Relaxed surfaces of Mg3NiGa3 (C2/m)

Miller indices refer to the conventional cell with roughly a = 9.8 Å, b = 4.0 Å, c = 13.8 Å, beta = 108.0°. A slab's termination, or an adsorbate's site, needn't be the most stable one. Unless it was free, the lattice is the bulk crystal's, which may come from another functional.

A (010) slab with H added as an adsorbate (30 Ga, 1 H, 30 Mg and 10 Ni atoms), relaxed in RPBE with the first 42 atoms held:
71
Lattice="9.8576 0 0 -4.3631 13.1886 0 0 0 22.511" pbc="T T F"
Ga 5.642 1.08 5.73
Ga 4.38 3.346 5.659
Ga 1.512 6.138 5.661
Ga 3.982 7.051 5.661
Ga 1.114 9.842 5.659
Ga -0.147 12.109 5.73
Mg -1.447 5.256 5.946
Mg 6.941 7.933 5.946
Ni 5.641 5.367 5.986
Ni -0.146 7.822 5.986
Mg 1.639 3.196 6.383
Mg 3.855 9.993 6.383
Mg 8.285 1.069 6.452
Mg -2.791 12.12 6.452
Ni 0.712 5.246 7.846
Ni 4.783 7.943 7.846
Mg 3.638 1.093 7.902
Mg 6.275 3.205 7.923
Ga -0.729 3.263 7.908
Mg 3.538 5.163 7.939
Mg 1.957 8.025 7.939
Ga 6.223 9.926 7.908
Mg -0.781 9.984 7.923
Mg 1.856 12.095 7.902
Ga 0.833 1.054 8.15
Ga 6.415 6.076 8.071
Ga -0.92 7.113 8.071
Ga 4.661 12.135 8.15
Ga 5.718 1.039 10.005
Mg 8.429 1.295 10.005
Ga 4.139 3.133 10.005
Mg 1.356 3.295 10.005
Mg -1.481 4.992 10.005
Ni 5.539 5.056 10.005
Ga 1.421 6.103 10.005
Ga 4.073 7.085 10.005
Ni -0.044 8.133 10.005
Mg 6.976 8.196 10.005
Mg 4.138 9.893 10.005
Ga 1.356 10.056 10.005
Mg -2.934 11.894 10.005
Ga -0.223 12.149 10.005
Ga 4.66 12.148 11.85
Ga 0.838 1.065 11.858
Ga 6.409 6.06 11.932
Ga -0.934 7.112 11.943
Mg 3.637 1.113 12.078
Mg 6.284 3.211 12.065
Ga -0.709 3.268 12.112
Mg 3.566 5.172 12.077
Mg 1.963 8.02 12.068
Ga 6.219 9.93 12.107
Mg -0.778 9.991 12.076
Mg 1.861 12.113 12.082
Ni 0.727 5.263 12.19
Ni 4.798 7.922 12.194
Mg 8.264 1.08 13.528
Mg -2.769 12.129 13.514
Mg 1.687 3.203 13.616
Mg 3.847 10.005 13.602
Mg -1.411 5.256 14.05
Ni -0.088 7.857 13.979
Mg 6.979 7.942 14.018
Ni 5.733 5.495 14.127
Ga 5.607 1.161 14.246
Ga -0.13 12.151 14.249
Ga 1.107 9.898 14.338
Ga 4.448 3.465 14.381
Ga 1.494 6.128 14.389
Ga 3.934 7.064 14.353
H 6.867 6.013 15.125

A (010) slab with S added as an adsorbate (30 Ga, 30 Mg, 10 Ni and 1 S atoms), relaxed in RPBE with the first 42 atoms held:
71
Lattice="9.8576 0 0 -4.3631 13.1886 0 0 0 22.511" pbc="T T F"
Ga 5.642 1.08 5.73
Ga 4.38 3.346 5.659
Ga 1.512 6.138 5.661
Ga 3.982 7.051 5.661
Ga 1.114 9.842 5.659
Ga -0.147 12.109 5.73
Mg -1.447 5.256 5.946
Mg 6.941 7.933 5.946
Ni 5.641 5.367 5.986
Ni -0.146 7.822 5.986
Mg 1.639 3.196 6.383
Mg 3.855 9.993 6.383
Mg 8.285 1.069 6.452
Mg -2.791 12.12 6.452
Ni 0.712 5.246 7.846
Ni 4.783 7.943 7.846
Mg 3.638 1.093 7.902
Mg 6.275 3.205 7.923
Ga -0.729 3.263 7.908
Mg 3.538 5.163 7.939
Mg 1.957 8.025 7.939
Ga 6.223 9.926 7.908
Mg -0.781 9.984 7.923
Mg 1.856 12.095 7.902
Ga 0.833 1.054 8.15
Ga 6.415 6.076 8.071
Ga -0.92 7.113 8.071
Ga 4.661 12.135 8.15
Ga 5.718 1.039 10.005
Mg 8.429 1.295 10.005
Ga 4.139 3.133 10.005
Mg 1.356 3.295 10.005
Mg -1.481 4.992 10.005
Ni 5.539 5.056 10.005
Ga 1.421 6.103 10.005
Ga 4.073 7.085 10.005
Ni -0.044 8.133 10.005
Mg 6.976 8.196 10.005
Mg 4.138 9.893 10.005
Ga 1.356 10.056 10.005
Mg -2.934 11.894 10.005
Ga -0.223 12.149 10.005
Ga 4.694 12.129 11.658
Ga 0.796 1.007 11.913
Ga 6.312 6.159 11.939
Ga -0.965 7.114 11.913
Mg -0.808 10.012 11.922
Mg 1.945 12.101 11.929
Ga 6.237 9.943 12.036
Mg 3.564 1.06 12.068
Mg 6.281 3.228 12.063
Mg 3.486 5.203 12.07
Ga -0.754 3.145 12.167
Ni 0.653 5.268 12.234
Mg 1.896 8.101 12.201
Ni 4.704 8.056 12.219
Mg 1.646 3.157 13.591
Mg 8.428 0.606 13.92
Mg 4.116 10.198 13.903
Mg -2.922 12.001 13.899
Mg -1.592 5.143 13.994
Ni 5.518 5.397 13.991
Ga -0.081 12.036 13.952
Ga 5.69 1.04 14.087
Ni -0.223 7.474 14.07
Mg 6.941 7.948 14.087
Ga 4.382 3.301 14.307
Ga 1.616 5.995 14.413
Ga 3.955 7.189 14.379
Ga -0.217 9.659 14.859
S 4.961 12.001 15.364

A (010) slab with S added as an adsorbate (30 Ga, 30 Mg, 10 Ni and 1 S atoms), relaxed in RPBE with the first 42 atoms held:
71
Lattice="9.8576 0 0 -4.3631 13.1886 0 0 0 22.511" pbc="T T F"
Ga 5.642 1.08 5.73
Ga 4.38 3.346 5.659
Ga 1.512 6.138 5.661
Ga 3.982 7.051 5.661
Ga 1.114 9.842 5.659
Ga -0.147 12.109 5.73
Mg -1.447 5.256 5.946
Mg 6.941 7.933 5.946
Ni 5.641 5.367 5.986
Ni -0.146 7.822 5.986
Mg 1.639 3.196 6.383
Mg 3.855 9.993 6.383
Mg 8.285 1.069 6.452
Mg -2.791 12.12 6.452
Ni 0.712 5.246 7.846
Ni 4.783 7.943 7.846
Mg 3.638 1.093 7.902
Mg 6.275 3.205 7.923
Ga -0.729 3.263 7.908
Mg 3.538 5.163 7.939
Mg 1.957 8.025 7.939
Ga 6.223 9.926 7.908
Mg -0.781 9.984 7.923
Mg 1.856 12.095 7.902
Ga 0.833 1.054 8.15
Ga 6.415 6.076 8.071
Ga -0.92 7.113 8.071
Ga 4.661 12.135 8.15
Ga 5.718 1.039 10.005
Mg 8.429 1.295 10.005
Ga 4.139 3.133 10.005
Mg 1.356 3.295 10.005
Mg -1.481 4.992 10.005
Ni 5.539 5.056 10.005
Ga 1.421 6.103 10.005
Ga 4.073 7.085 10.005
Ni -0.044 8.133 10.005
Mg 6.976 8.196 10.005
Mg 4.138 9.893 10.005
Ga 1.356 10.056 10.005
Mg -2.934 11.894 10.005
Ga -0.223 12.149 10.005
Ga 4.651 12.13 11.828
Ga 0.824 1.045 11.86
Ga 6.464 6.094 11.927
Mg 3.494 5.157 12.014
Ga -0.867 7.136 12.004
Mg 1.939 8.071 12.05
Mg 3.612 1.074 12.074
Ga -0.766 3.232 12.101
Mg 6.253 3.213 12.063
Ni 0.673 5.192 12.133
Ga 6.208 9.909 12.087
Mg -0.789 9.992 12.062
Mg 1.858 12.088 12.078
Ni 4.758 7.9 12.217
Mg 8.267 1.038 13.537
Mg -2.83 12.099 13.549
Mg 1.614 3.191 13.614
Mg 3.872 10.024 13.622
Ni 5.403 5.383 13.878
Mg -1.584 5.188 14.041
Mg 6.743 7.954 14.114
Ga 5.623 1.047 14.221
Ga 1.424 6.146 14.246
Ni -0.224 7.917 14.193
Ga -0.177 12.08 14.209
Ga 4.357 3.286 14.291
Ga 3.811 7.11 14.348
Ga 1.162 9.878 14.286
S -1.544 7.011 15.72

A (010) slab (30 Ga, 30 Mg and 10 Ni atoms), relaxed in RPBE with the first 42 atoms held:
70
Lattice="9.8576 0 0 -4.3631 13.1886 0 0 0 22.511" pbc="T T F"
Ga 5.642 1.08 5.73
Ga 4.38 3.346 5.659
Ga 1.512 6.138 5.661
Ga 3.982 7.051 5.661
Ga 1.114 9.842 5.659
Ga -0.147 12.109 5.73
Mg -1.447 5.256 5.946
Mg 6.941 7.933 5.946
Ni 5.641 5.367 5.986
Ni -0.146 7.822 5.986
Mg 1.639 3.196 6.383
Mg 3.855 9.993 6.383
Mg 8.285 1.069 6.452
Mg -2.791 12.12 6.452
Ni 0.712 5.246 7.846
Ni 4.783 7.943 7.846
Mg 3.638 1.093 7.902
Mg 6.275 3.205 7.923
Ga -0.729 3.263 7.908
Mg 3.538 5.163 7.939
Mg 1.957 8.025 7.939
Ga 6.223 9.926 7.908
Mg -0.781 9.984 7.923
Mg 1.856 12.095 7.902
Ga 0.833 1.054 8.15
Ga 6.415 6.076 8.071
Ga -0.92 7.113 8.071
Ga 4.661 12.135 8.15
Ga 5.718 1.039 10.005
Mg 8.429 1.295 10.005
Ga 4.139 3.133 10.005
Mg 1.356 3.295 10.005
Mg -1.481 4.992 10.005
Ni 5.539 5.056 10.005
Ga 1.421 6.103 10.005
Ga 4.073 7.085 10.005
Ni -0.044 8.133 10.005
Mg 6.976 8.196 10.005
Mg 4.138 9.893 10.005
Ga 1.356 10.056 10.005
Mg -2.934 11.894 10.005
Ga -0.223 12.149 10.005
Ga 0.84 1.051 11.855
Ga 6.413 6.08 11.937
Ga -0.916 7.11 11.94
Ga 4.655 12.135 11.854
Mg 3.642 1.09 12.087
Mg 6.276 3.211 12.081
Ga -0.717 3.267 12.112
Mg 3.547 5.179 12.081
Mg 1.946 8.012 12.079
Ga 6.209 9.919 12.111
Mg -0.781 9.978 12.085
Mg 1.853 12.099 12.086
Ni 0.723 5.25 12.171
Ni 4.77 7.932 12.176
Mg 8.269 1.075 13.526
Mg -2.774 12.11 13.527
Mg 1.668 3.188 13.609
Mg 3.826 10.002 13.611
Ni 5.624 5.42 14.026
Ni -0.139 7.781 14.031
Mg -1.463 5.247 14.063
Mg 6.95 7.944 14.062
Ga 5.624 1.091 14.265
Ga -0.13 12.1 14.262
Ga 4.426 3.376 14.386
Ga 1.515 6.096 14.377
Ga 3.964 7.098 14.381
Ga 1.076 9.818 14.389
